Relaxed structures from a DFT study of an O vacancy near the interface of amorphous Al2O3 on amorphous InGaZn4O7

They can include metastable forms and reference structures, such as a clean host or a free molecule. Learned potentials proposed many of the starting structures, and made any amorphous part.

A periodic cell (Al52Ga11In11O154Zn44), relaxed in r2SCAN:
272
Lattice="11 0 0 0 11 0 0 0 25.5228" pbc="T T T"
Zn 3.559 4.406 0.05
Al 3.61 1.365 0.056
Zn 0.543 1.337 0.216
O 5.512 3.897 0.174
O 8.549 7.752 0.173
Al 10.676 4.582 0.356
Zn 2.224 6.988 0.401
Zn 10.504 7.908 0.447
Zn 5.078 8.638 0.398
Ga 6.635 0.505 0.525
O 6.992 9.734 0.591
In 7.555 5.813 0.669
O 3.199 8.854 0.801
Zn 8.613 2.304 1.441
O 2.983 5.607 1.442
O 6.007 7.194 1.436
O 3.944 1.877 1.714
O 10.416 1.554 1.841
O 6.867 1.368 2.133
O 7.755 3.988 2.068
O 10.849 4.47 2.144
O 0.872 7.6 2.082
In 7.741 8.448 2.124
In 5.693 3.197 2.28
Zn 4.454 6.518 2.388
Zn 1.351 5.697 2.595
O 8.707 6.604 2.569
Zn 2.358 8.894 2.654
Zn 10.73 10.89 2.808
O 9.536 9.365 2.939
O 1.673 10.677 3.027
Ga 3.045 0.946 3.063
Zn 0.335 2.771 3.166
O 4.864 4.877 3.324
Zn 10.471 7.673 3.518
In 8.949 4.817 3.642
O 3.796 7.902 3.632
O 6.941 9.569 3.657
O 2.155 2.425 3.812
O 4.401 10.976 3.826
Zn 6.302 0.61 3.854
O 5.474 2.511 4.385
O 1.954 5.451 4.45
Zn 5.266 8.936 4.472
Ga 8.644 10.009 4.593
O 10.197 3.35 4.702
In 3.429 3.832 4.674
O 10.283 0.149 4.793
Zn 5.724 5.764 4.832
O 0.922 8.343 4.824
O 9.972 6.276 5.043
Zn 2.609 7.287 5.087
O 7.668 0.431 5.344
O 7.557 5.03 5.258
Zn 0.998 10.279 5.26
O 6.331 7.382 5.605
Zn 4.308 0.525 5.704
In 0.385 4.798 5.753
O 8.921 8.612 5.759
Zn 9.435 1.581 5.887
Ga 8.108 6.855 5.918
O 4.651 4.665 6.092
O 2.454 0.224 6.169
In 6.458 3.246 6.164
O 5.071 9.763 6.22
O 1.857 3.57 6.642
In 10.739 7.889 6.58
O 3.28 7.721 6.836
Zn 6.661 10.802 6.912
O 5.416 1.462 7.041
Zn 1.531 1.642 6.985
O 8.209 2.482 7.104
Zn 5.38 8.181 7.31
O 0.6 6.133 7.443
O 0.775 9.475 7.373
Zn 2.846 9.597 7.405
O 10.717 1.489 7.565
O 8.772 6.889 7.718
Zn 4.724 5.155 7.958
O 6.277 4.052 8.187
Zn 2.362 6.791 8.218
O 6.783 9.599 8.419
Zn 9.688 2.863 8.514
Ga 2.012 3.813 8.507
Zn 0.03 10.808 8.543
Zn 4.258 1.136 8.574
O 5.62 6.766 8.592
O 2.572 2.073 8.822
Zn 6.962 2.342 8.765
Zn 7.332 5.61 8.869
O 3.908 10.244 8.92
Zn 10.286 5.702 8.964
O 3.147 5.114 9.088
In 8.384 8.497 9.148
O 8.836 4.474 9.346
O 0.449 3.964 9.434
O 9.54 10.136 9.64
O 5.683 1.366 9.928
O 2.444 7.665 9.883
O 8.519 2.05 9.994
Zn 5.77 10.225 10.088
O 1.233 10.82 10.1
O 10.454 7.147 10.248
O 7.592 7.067 10.417
Zn 5.624 7.23 10.487
In 2.931 9.555 10.704
Ga 8.632 0.414 10.797
In 2.034 1.574 10.833
Ga 1.099 7.251 11.037
Ga 8.434 3.658 11.114
Zn 3.542 5.23 11.095
O 3.706 3.204 11.331
O 6.605 3.916 11.3
O 4.849 8.824 11.288
Zn 10.815 9.96 11.333
O 7.278 10.361 11.334
Ga 5.453 2.457 11.397
Zn 0.464 4.395 11.379
O 3.426 0.323 11.824
O 9.66 4.916 11.842
Zn 8.98 6.92 11.768
O 10.056 0.628 11.904
O 1.754 5.781 12.031
O 5.018 6.064 12.032
O 1.209 8.802 12.021
O 0.968 2.706 12.226
O 9.403 8.685 12.617
O 8.484 2.594 12.807
O 5.702 1.574 13.043
Zn 6.378 4.992 13.032
Zn 4.783 7.773 13.02
Zn 7.715 9.576 13.027
Ga 10.269 2.095 13.102
Zn 2.946 3.213 13.088
Al 4.231 0.563 13.369
O 7.996 6.194 13.606
Zn 0.015 8.539 13.626
Zn 9.651 5.225 13.797
O 3.027 7.596 13.861
Al 2.014 6.154 14.034
Ga 7.038 2.738 14.095
O 6.344 8.305 14.128
O 3.282 1.702 14.245
O 0.22 6.65 14.234
O 2.759 4.593 14.266
O 4.244 10.031 14.339
O 10.991 1.01 14.352
O 10.476 3.65 14.405
O 7.248 10.576 14.642
O 1.197 9.539 14.838
Zn 1.594 1.845 14.902
Al 2.876 8.964 14.939
Al 7.581 7.284 14.957
Al 5.794 9.759 15.265
Al 0.244 10.824 15.555
O 7.773 1.93 15.771
O 9.044 7.814 15.845
Al 8.083 0.231 15.999
O 4.396 5.767 16.006
O 1.874 6.141 16.034
Al 10.775 3.807 16.1
Al 3.114 4.426 16.051
Al 0.206 6.756 16.063
O 9.662 10.422 16.145
O 4.725 3.328 16.153
Al 5.887 4.805 16.198
O 1.54 3.307 16.255
O 6.872 6.366 16.266
O 5.332 0.182 16.562
O 10.129 5.44 16.584
O 3.183 8.502 16.602
O 1.159 0.691 16.703
O 6.33 8.898 16.726
O 7.419 4.176 17.017
Al 4.901 1.835 17.074
O 0.296 8.231 17.114
Al 9.644 8.911 17.053
O 9.917 2.865 17.254
Al 3.452 6.508 17.369
Al 7.974 2.543 17.515
Al 8.553 5.425 17.531
Al 1.678 2.077 17.576
O 7.695 0.026 17.761
Al 6.402 7.474 17.823
Al 1.913 8.689 17.837
O 3.338 1.595 17.943
O 3.072 4.723 17.887
Al 6.048 10.253 17.991
O 6.19 2.342 18.229
O 5.014 6.537 18.423
O 7.794 6.645 18.59
O 2.432 7.242 18.638
O 9.423 9.424 18.733
O 2.115 10.143 18.784
O 1.107 2.943 18.964
O 8.791 1.918 19.089
Al 10.195 3.096 19.108
O 9.185 4.608 19.084
O 5.96 8.825 19.101
Al 3.321 0.374 19.244
O 5.066 0.128 19.349
Al 8.888 0.151 19.254
Al 2.546 4.237 19.483
Al 5.755 3.107 19.734
O 3.954 3.134 20.108
O 6.465 4.707 20.059
O 1.142 5.316 20.062
Al 5.194 5.942 20.077
Al 10.002 8.513 20.108
Al 8.195 5.635 20.162
O 0.732 8.442 20.157
O 10.662 0.281 20.265
Al 2.021 6.99 20.342
Al 1.16 10.18 20.433
O 9.364 6.989 20.502
O 3.566 5.598 20.631
Al 5.03 8.655 20.594
O 7.734 10.825 20.588
O 2.455 0.421 20.797
Al 6.08 0.353 20.882
O 10.516 3.056 20.947
O 3.296 8.362 20.987
O 5.9 2.078 21.164
O 5.845 7.164 21.2
Al 0.574 4.381 21.419
Al 10.725 1.454 21.678
O 9.515 9.205 21.674
O 5.292 9.989 21.69
Al 4.247 2.649 21.854
O 2.189 3.776 22.045
O 8.358 5.552 22.041
O 1.824 6.655 22.146
Al 9.021 7.295 22.22
Al 8.39 10.496 22.254
O 0.939 10.09 22.373
O 9.223 1.142 22.541
Al 3.279 5.349 22.516
Al 2.343 0.333 22.595
O 3.954 1.162 22.78
O 4.709 4.101 22.818
Al 2.962 8.086 22.765
O 1.06 1.637 22.93
O 6.826 0.33 23.027
O 10.787 4.821 22.965
O 7.621 7.952 23.014
Al 5.964 7.227 23.096
O 4.2 6.842 23.164
Al 8.955 4.579 23.347
O 10.431 7.504 23.298
O 7.544 3.386 23.407
Al 10.606 9.325 23.394
Al 5.061 10.573 23.411
O 3.247 9.858 23.503
Al 7.889 1.669 23.574
Al 0.817 6.365 23.674
Al 1.637 3.277 23.779
O 8.953 9.959 23.92
Al 6.032 4.226 24.007
O 2.27 5.101 24.093
O 5.742 8.87 24.113
O 6.524 5.89 24.218
O 1.932 7.874 24.244
Al 7.687 8.896 24.57
O 3.019 2.751 24.762
Al 2.114 9.581 25.031
O 5.036 0.422 25.102
O 0.388 3.164 25.112
O 9.069 4.735 25.13
O 0.289 9.548 25.105
O 8.01 1.484 25.297
O 0.332 6.149 25.437
O 2.166 0.336 25.506

A periodic cell (Al52Ga11In11O154Zn44, charge +1, net moment 1 μB), relaxed in r2SCAN:
272
Lattice="11 0 0 0 11 0 0 0 25.5228" pbc="T T T"
O 2.218 0.349 0.028
Zn 3.624 4.432 0.04
Al 3.66 1.378 0.066
Zn 0.593 1.352 0.226
O 5.581 3.947 0.164
O 8.593 7.766 0.168
Al 10.728 4.598 0.355
Zn 2.28 7.004 0.392
Zn 10.551 7.922 0.406
Zn 5.125 8.654 0.382
Ga 6.681 0.523 0.519
In 7.588 5.826 0.649
O 7.043 9.752 0.59
O 3.245 8.866 0.799
Zn 8.649 2.33 1.425
O 3.025 5.622 1.441
O 6.045 7.211 1.429
O 3.994 1.9 1.722
O 10.447 1.574 1.842
O 6.907 1.389 2.128
O 7.785 4.009 2.063
O 10.882 4.494 2.145
O 0.903 7.625 2.067
In 7.772 8.465 2.128
In 5.731 3.216 2.281
Zn 4.494 6.538 2.386
Zn 1.383 5.72 2.578
O 8.743 6.624 2.571
Zn 2.383 8.916 2.641
Zn 10.733 10.916 2.817
O 9.556 9.38 2.976
Ga 3.074 0.97 3.057
O 1.693 10.7 3.052
Zn 0.348 2.801 3.174
O 4.894 4.891 3.329
Zn 10.498 7.681 3.487
In 8.952 4.84 3.647
O 3.816 7.917 3.63
O 6.969 9.583 3.673
Zn 6.344 0.626 3.845
O 2.176 2.448 3.806
O 4.431 10.991 3.818
O 5.496 2.514 4.402
O 1.955 5.482 4.45
Zn 5.268 8.982 4.454
Ga 8.669 10.014 4.628
O 10.201 3.387 4.708
In 3.435 3.868 4.655
O 10.297 0.176 4.81
Zn 5.742 5.776 4.845
O 0.955 8.391 4.803
O 9.961 6.334 5.058
Zn 2.631 7.306 5.081
Zn 1.057 10.346 5.204
O 7.568 5.035 5.282
O 7.679 0.437 5.373
O 6.358 7.405 5.588
Zn 4.34 0.586 5.68
In 0.374 4.854 5.754
Zn 9.429 1.597 5.909
Ga 8.13 6.87 5.942
O 8.924 8.655 5.86
O 4.643 4.68 6.097
O 2.481 0.3 6.162
In 6.453 3.264 6.186
O 5.02 9.77 6.233
In 10.795 7.97 6.547
O 1.821 3.619 6.656
O 3.259 7.725 6.853
Zn 6.651 10.776 6.91
Zn 1.521 1.685 6.992
O 5.436 1.459 7.069
O 8.198 2.493 7.15
Zn 5.376 8.142 7.252
Zn 2.905 9.639 7.342
O 0.822 9.533 7.387
O 0.542 6.198 7.464
O 10.708 1.518 7.578
O 8.672 6.835 7.773
Zn 4.636 5.114 7.984
O 6.198 4.019 8.23
Zn 2.32 6.851 8.256
O 6.783 9.566 8.41
Zn 9.673 2.885 8.538
Ga 1.935 3.875 8.511
Zn 0.026 10.839 8.535
Zn 4.217 1.212 8.559
O 5.547 6.748 8.559
Zn 6.946 2.313 8.771
O 2.553 2.159 8.855
Zn 7.244 5.611 8.856
Zn 10.16 5.734 8.926
O 3.86 10.314 8.934
O 3.063 5.17 9.133
In 8.369 8.462 9.196
O 0.345 4.027 9.399
O 8.727 4.456 9.382
O 9.547 10.134 9.679
O 2.181 7.81 9.877
O 5.647 1.361 9.951
Zn 5.674 10.193 9.993
O 8.539 2.006 10.072
O 1.202 10.994 10.139
O 10.227 7.136 10.318
Zn 5.475 7.254 10.419
O 7.452 7.086 10.469
In 2.845 9.619 10.68
Ga 8.553 0.334 10.793
In 2.103 1.731 10.925
Ga 8.334 3.626 11.106
Ga 0.9 7.292 11.051
Zn 3.376 5.106 11.198
O 4.731 8.845 11.265
Zn 10.914 10.194 11.329
O 7.167 10.293 11.264
Ga 5.333 2.444 11.398
O 6.53 3.852 11.367
Zn 0.314 4.374 11.361
O 3.63 3.169 11.468
Zn 8.797 6.795 11.822
O 3.248 0.286 11.946
O 9.507 4.845 11.887
O 4.843 6.122 11.934
O 1.587 5.783 11.979
O 0.632 2.618 12.123
O 0.904 8.796 12.101
O 9.682 0.285 12.254
O 8.345 2.457 12.913
Zn 6.155 5.055 12.904
Zn 7.5 9.491 12.917
Zn 4.681 7.8 12.996
O 5.55 1.494 13.081
Ga 10.134 1.921 13.156
O 8.868 8.189 13.302
Al 3.986 0.555 13.492
O 7.727 5.861 13.731
Zn 10.756 8.545 13.694
Zn 9.5 5.109 13.834
O 2.91 7.545 13.793
Al 1.844 6.111 13.897
Ga 7.148 1.668 14.053
Zn 1.56 2.651 14.097
Zn 4.332 3.438 14.071
O 0.052 6.588 14.127
O 6.261 8.359 14.133
O 2.599 4.476 14.172
O 0.258 1.131 14.333
O 3.256 1.797 14.417
O 10.428 3.576 14.382
O 4.141 10.008 14.406
O 7.165 10.761 14.534
Al 7.699 7.322 14.799
Al 2.778 8.871 14.933
O 1.123 9.507 14.859
Al 5.743 9.768 15.268
Al 0.319 10.937 15.55
O 7.83 1.808 15.809
O 5.174 3.26 15.889
O 1.695 6.138 15.869
O 9.193 7.65 15.935
Al 2.691 4.663 16.045
O 4.285 5.655 15.951
Al 0.013 6.778 15.976
O 9.652 10.34 15.984
Al 8.057 0.075 16.105
Al 10.708 3.707 16.087
O 1.457 3.29 16.202
O 6.763 6.532 16.151
Al 5.912 4.932 16.294
O 5.392 0.182 16.549
O 10.161 5.342 16.577
O 3.229 8.38 16.57
O 6.657 9.069 16.675
O 0.924 0.557 17
Al 4.963 1.871 16.985
O 7.485 4.249 16.991
Al 9.757 8.914 17.047
O 0.363 8.177 17.139
O 9.855 2.826 17.276
Al 1.672 2.011 17.448
Al 3.607 6.538 17.399
Al 7.988 2.55 17.529
Al 8.69 5.382 17.596
Al 6.527 7.514 17.725
O 3.381 1.614 17.814
O 3.034 4.757 17.822
O 7.745 0.109 17.851
Al 1.963 8.65 17.854
Al 6.112 10.316 18.027
O 6.197 2.412 18.188
O 5.18 6.424 18.314
O 7.876 6.652 18.533
O 2.57 7.229 18.651
O 9.478 9.463 18.704
O 2.299 10.095 18.786
O 1.155 2.931 18.87
O 5.862 8.804 18.971
Al 10.247 3.072 19.123
O 9.28 4.621 19.136
Al 3.389 0.438 19.195
O 8.79 1.968 19.174
Al 8.969 0.197 19.299
O 5.141 0.189 19.351
Al 2.53 4.178 19.396
Al 5.796 3.132 19.729
O 3.978 3.152 20.046
O 6.539 4.724 20.058
O 1.221 5.293 20.058
Al 5.279 5.965 20.05
O 0.801 8.449 20.084
Al 10.068 8.549 20.081
Al 8.256 5.658 20.173
O 10.719 0.282 20.25
Al 2.115 6.968 20.341
Al 1.256 10.186 20.384
O 9.384 7.043 20.478
O 3.655 5.639 20.618
Al 5.043 8.695 20.559
O 7.775 10.806 20.59
O 2.497 0.486 20.748
Al 6.141 0.399 20.927
O 10.634 3.035 20.94
O 3.328 8.389 20.989
O 5.91 7.221 21.143
O 5.92 2.124 21.16
Al 0.667 4.367 21.427
Al 10.798 1.438 21.683
O 9.601 9.229 21.667
O 5.328 10.009 21.67
Al 4.232 2.694 21.831
O 2.294 3.753 22.048
O 8.441 5.58 22.039
O 1.883 6.654 22.136
Al 9.084 7.326 22.206
O 1.014 10.099 22.327
Al 8.441 10.494 22.25
O 9.278 1.146 22.525
Al 3.36 5.375 22.504
Al 2.403 0.35 22.557
O 4.001 1.183 22.752
O 4.771 4.129 22.796
Al 3.012 8.111 22.76
O 1.121 1.636 22.945
O 6.866 0.362 22.989
O 10.864 4.814 22.961
O 7.678 7.995 22.984
O 4.266 6.877 23.139
Al 6.024 7.266 23.065
Al 9.024 4.595 23.343
O 10.494 7.516 23.285
O 7.61 3.408 23.39
Al 10.671 9.344 23.363
Al 5.101 10.597 23.401
O 3.296 9.886 23.503
Al 7.943 1.689 23.555
Al 0.881 6.372 23.665
Al 1.705 3.284 23.791
O 9.007 9.973 23.913
Al 6.094 4.253 23.982
O 2.34 5.115 24.08
O 5.8 8.899 24.101
O 6.586 5.92 24.182
O 1.99 7.888 24.234
Al 7.74 8.914 24.566
O 3.091 2.766 24.764
Al 2.167 9.604 25.028
O 5.085 0.443 25.093
O 0.455 3.18 25.123
O 9.123 4.752 25.126
O 0.345 9.571 25.074
O 8.048 1.502 25.281
O 0.391 6.16 25.426

A periodic cell (Al52Ga11In11O154Zn44, charge +1, net moment 1 μB), relaxed in r2SCAN:
272
Lattice="11 0 0 0 11 0 0 0 25.5228" pbc="T T T"
Zn 3.591 4.409 0.044
Al 3.627 1.364 0.054
Zn 0.559 1.331 0.225
O 5.545 3.91 0.164
O 8.556 7.736 0.171
Al 10.696 4.573 0.373
Zn 2.239 6.99 0.415
Zn 10.513 7.888 0.431
Zn 5.094 8.633 0.415
Ga 6.647 0.498 0.535
O 7.007 9.728 0.606
In 7.558 5.8 0.658
O 3.214 8.85 0.81
Zn 8.621 2.309 1.431
O 3.001 5.598 1.44
O 6.026 7.184 1.444
O 3.96 1.883 1.711
O 10.42 1.554 1.84
O 6.88 1.374 2.136
O 7.761 3.992 2.066
O 0.89 7.594 2.07
In 7.754 8.438 2.134
O 10.858 4.469 2.159
In 5.701 3.195 2.276
Zn 4.466 6.514 2.385
Zn 1.367 5.69 2.587
O 8.741 6.606 2.573
Zn 2.361 8.893 2.656
Zn 10.725 10.889 2.803
O 9.544 9.359 2.956
O 1.677 10.681 3.033
Ga 3.056 0.948 3.054
Zn 0.339 2.765 3.171
O 4.877 4.872 3.322
Zn 10.481 7.66 3.489
In 8.952 4.816 3.639
O 3.808 7.901 3.625
O 6.958 9.569 3.665
Zn 6.324 0.605 3.847
O 2.162 2.425 3.807
O 4.415 10.972 3.808
O 5.46 2.5 4.397
O 1.959 5.456 4.446
Zn 5.258 8.965 4.45
Ga 8.659 10.005 4.608
O 10.196 3.356 4.704
In 3.434 3.836 4.663
O 10.293 0.153 4.794
Zn 5.73 5.779 4.821
O 0.941 8.355 4.792
O 9.966 6.298 5.055
Zn 2.621 7.285 5.074
Zn 1.036 10.301 5.212
O 7.678 0.434 5.348
O 7.559 5.034 5.255
O 6.346 7.395 5.589
Zn 4.332 0.575 5.676
In 0.382 4.813 5.74
O 8.92 8.634 5.818
Zn 9.43 1.592 5.873
Ga 8.12 6.858 5.92
O 2.475 0.257 6.146
O 4.653 4.678 6.082
In 6.457 3.268 6.158
O 5.053 9.783 6.211
In 10.772 7.916 6.543
O 1.844 3.579 6.627
O 3.284 7.728 6.824
Zn 6.658 10.802 6.901
Zn 1.515 1.65 6.957
O 5.436 1.475 7.054
O 8.205 2.502 7.097
Zn 5.37 8.175 7.257
O 0.594 6.154 7.434
O 0.813 9.481 7.359
Zn 2.889 9.626 7.36
O 10.707 1.495 7.554
O 8.733 6.859 7.738
Zn 4.707 5.162 7.948
O 6.258 4.06 8.202
Zn 2.353 6.823 8.21
O 6.768 9.622 8.426
Zn 9.671 2.871 8.495
Ga 1.986 3.829 8.483
Zn 0.015 10.802 8.498
Zn 4.238 1.164 8.553
O 5.609 6.785 8.562
Zn 6.938 2.328 8.735
O 2.559 2.097 8.81
Zn 7.316 5.621 8.85
Zn 10.259 5.708 8.918
O 3.908 10.274 8.912
O 3.123 5.127 9.065
In 8.354 8.494 9.119
O 0.423 3.964 9.418
O 8.814 4.476 9.355
O 9.535 10.121 9.628
O 5.648 1.402 9.935
O 2.483 7.663 9.897
O 8.497 2.044 9.981
Zn 5.767 10.286 10.078
O 1.225 10.834 10.055
O 10.473 7.125 10.234
O 7.554 7.077 10.432
Zn 5.564 7.348 10.403
In 2.915 9.589 10.674
Ga 8.642 0.41 10.785
In 1.994 1.595 10.797
Ga 1.116 7.251 11.026
Ga 8.425 3.631 11.088
Zn 3.487 5.247 11.061
Zn 0.417 4.417 11.35
O 4.838 8.905 11.298
Zn 10.829 9.977 11.276
O 7.266 10.405 11.341
Ga 5.396 2.476 11.402
O 3.672 3.232 11.354
O 6.599 3.903 11.359
Zn 9.029 6.933 11.698
O 9.605 4.908 11.847
O 3.344 0.348 11.854
O 10.078 0.633 11.881
O 4.947 6.164 11.934
O 1.724 5.769 12.018
O 1.187 8.816 11.991
O 0.94 2.721 12.208
O 9.337 8.656 12.622
Zn 6.476 5.306 12.697
O 8.484 2.535 12.806
O 5.676 1.53 13.019
Zn 4.732 7.841 13.003
Zn 7.675 9.589 13.019
Ga 10.291 2.08 13.114
Zn 2.814 3.226 13.079
Al 4.177 0.564 13.379
Zn 10.98 8.555 13.569
O 7.925 6.122 13.659
Zn 9.63 5.197 13.792
O 2.983 7.604 13.838
Ga 7.099 2.395 14.082
Al 1.951 6.168 14.061
O 6.348 8.336 14.119
O 0.131 6.644 14.15
O 3.309 1.757 14.278
O 2.688 4.596 14.286
O 10.972 0.973 14.368
O 10.462 3.623 14.408
O 4.209 10.034 14.359
O 7.203 10.67 14.628
O 1.133 9.514 14.827
Zn 1.61 1.726 14.926
Al 2.818 8.96 14.932
Al 7.557 7.275 14.97
Al 5.783 9.774 15.27
Al 0.175 10.78 15.581
O 7.793 1.907 15.85
O 9.109 7.746 15.833
Al 3.175 4.31 16.013
O 4.277 5.793 15.962
O 1.726 6.282 15.977
Al 0.023 6.857 15.984
Al 8.015 0.191 16.085
Al 10.811 3.805 16.096
O 1.558 3.239 16.238
O 9.589 10.379 16.165
O 4.777 3.387 16.282
O 6.776 6.431 16.252
O 5.34 0.177 16.587
O 10.142 5.426 16.575
O 3.114 8.503 16.594
O 1.132 0.637 16.715
Al 5.736 5.018 16.709
O 6.448 8.932 16.716
Al 4.936 1.839 17.129
O 7.41 4.247 17.137
Al 9.586 8.887 17.108
Al 3.176 6.527 17.165
O 0.251 8.263 17.151
O 9.921 2.911 17.275
Al 1.68 2.027 17.581
Al 7.989 2.594 17.554
Al 8.666 5.382 17.619
O 2.957 4.754 17.805
Al 6.436 7.44 17.797
O 7.664 10.995 17.84
O 3.352 1.573 17.95
Al 1.869 8.705 17.885
Al 6.024 10.219 18.021
O 6.225 2.334 18.277
O 5.252 6.14 18.288
O 7.895 6.684 18.563
O 2.507 7.259 18.635
O 9.4 9.42 18.776
O 2.131 10.162 18.803
O 1.131 2.917 18.962
O 5.752 8.697 19.007
O 8.816 1.913 19.101
Al 10.237 3.075 19.133
O 9.262 4.61 19.159
Al 8.881 0.147 19.291
Al 3.343 0.37 19.273
O 5.087 0.092 19.386
Al 2.567 4.243 19.432
Al 5.816 3.091 19.793
O 3.998 3.172 20.074
O 6.564 4.671 20.147
O 1.183 5.298 20.061
Al 5.264 5.88 20.06
O 0.757 8.44 20.115
Al 10.025 8.513 20.13
Al 8.245 5.63 20.216
O 10.674 0.27 20.281
Al 2.064 6.975 20.34
O 9.387 6.995 20.535
Al 1.179 10.181 20.45
O 3.607 5.625 20.597
Al 4.989 8.629 20.605
O 7.729 10.788 20.614
O 2.469 0.435 20.816
Al 6.087 0.338 20.95
O 10.562 3.034 20.963
O 3.268 8.372 21
O 5.88 2.06 21.205
O 5.864 7.153 21.162
Al 0.633 4.353 21.422
Al 10.741 1.435 21.702
O 9.561 9.205 21.701
O 5.293 9.947 21.707
Al 4.196 2.668 21.857
O 2.263 3.737 22.041
O 8.412 5.555 22.085
O 1.843 6.635 22.143
Al 9.05 7.293 22.253
Al 8.403 10.468 22.276
O 0.963 10.08 22.38
O 9.226 1.125 22.544
Al 3.318 5.358 22.509
Al 2.357 0.332 22.616
O 3.961 1.161 22.791
O 4.737 4.116 22.801
Al 2.963 8.089 22.776
O 6.826 0.316 23.019
O 1.071 1.632 22.953
O 10.845 4.782 22.974
O 7.632 7.978 22.994
O 4.221 6.859 23.142
Al 5.984 7.234 23.086
O 10.458 7.493 23.323
O 7.572 3.38 23.401
Al 9.005 4.55 23.362
Al 10.626 9.32 23.408
Al 5.065 10.553 23.432
O 3.26 9.852 23.519
Al 7.89 1.659 23.571
Al 0.849 6.347 23.682
Al 1.657 3.279 23.794
O 8.968 9.951 23.942
Al 6.06 4.23 23.989
O 2.304 5.096 24.082
O 5.76 8.861 24.13
O 6.54 5.898 24.203
O 1.948 7.863 24.251
Al 7.695 8.89 24.582
O 3.049 2.754 24.759
Al 2.13 9.577 25.046
O 5.05 0.41 25.112
O 0.42 3.161 25.135
O 9.092 4.719 25.14
O 0.308 9.543 25.114
O 8.01 1.478 25.294
O 0.358 6.131 25.441
O 2.183 0.335 25.513
